Relaxed crystal structures

LaYV2O8 (I-4m2), relaxed in r2SCAN:
{"group": "I-4m2", "cell": {"a": 7.304, "c": 6.411}, "sites": [["Y", "2a", 0, 0, 0], ["La", "2c", 0, 0.5, 0.25], ["V", "2b", 0, 0, 0.5], ["V", "2d", 0, 0.5, 0.75], ["O", "8i", 0.1758, 0, 0.6754], ["O", "8i", 0.3152, 0, 0.0855]]}

GaAlV2O8 (C2), relaxed in r2SCAN:
{"group": "C2", "cell": {"a": 7.754, "b": 7.778, "c": 7.625, "beta": 90.22}, "sites": [["Al", "2a", 0, 0.198, 0], ["Ga", "2b", 0, 0.7829, 0.5], ["V", "4c", 0.293, -0.0091, 0.7487], ["O", "4c", 0.1573, 0.0683, 0.9038], ["O", "4c", 0.1777, 0.9192, 0.573], ["O", "4c", 0.4297, 0.1497, 0.6826], ["O", "4c", 0.4087, 0.8261, 0.8363]]}

AlV2BO8 (C2), relaxed in r2SCAN:
{"group": "C2", "cell": {"a": 7.242, "b": 7.269, "c": 7.106, "beta": 90.51}, "sites": [["Al", "2a", 0, 0.2, 0], ["B", "2b", 0, 0.7986, 0.5], ["V", "4c", 0.3003, 0.0024, 0.7366], ["O", "4c", 0.19, 0.0662, 0.9365], ["O", "4c", 0.1442, 0.9177, 0.5798], ["O", "4c", 0.4207, 0.1846, 0.647], ["O", "4c", 0.4499, 0.8332, 0.8006]]}

BeV2SiO8 (C2), relaxed in r2SCAN:
{"group": "C2", "cell": {"a": 7.448, "b": 7.466, "c": 7.351, "beta": 89.73}, "sites": [["Be", "2a", 0, 0.2, 0], ["Si", "2b", 0, 0.7785, 0.5], ["V", "4c", 0.289, -0.0127, 0.7553], ["O", "4c", 0.1534, 0.0733, 0.9097], ["O", "4c", 0.163, 0.9031, 0.5718], ["O", "4c", 0.4319, 0.1555, 0.6677], ["O", "4c", 0.4108, 0.8254, 0.8453]]}

BeV2SiO8 (P-4), relaxed in r2SCAN:
{"group": "P-4", "cell": {"a": 5.199, "c": 7.652}, "sites": [["Be", "1a", 0, 0, 0], ["Si", "1d", 0.5, 0.5, 0.5], ["V", "2g", 0, 0.5, 0.2422], ["O", "4h", 0.0697, 0.2474, 0.1206], ["O", "4h", 0.2605, 0.585, 0.3781]]}

BeGeV2O8 (P-4), relaxed in r2SCAN:
{"group": "P-4", "cell": {"a": 5.125, "c": 7.771}, "sites": [["Be", "1a", 0, 0, 0], ["Ge", "1d", 0.5, 0.5, 0.5], ["V", "2g", 0, 0.5, 0.2353], ["O", "4h", 0.0916, 0.2481, 0.1168], ["O", "4h", 0.2512, 0.6183, 0.37]]}
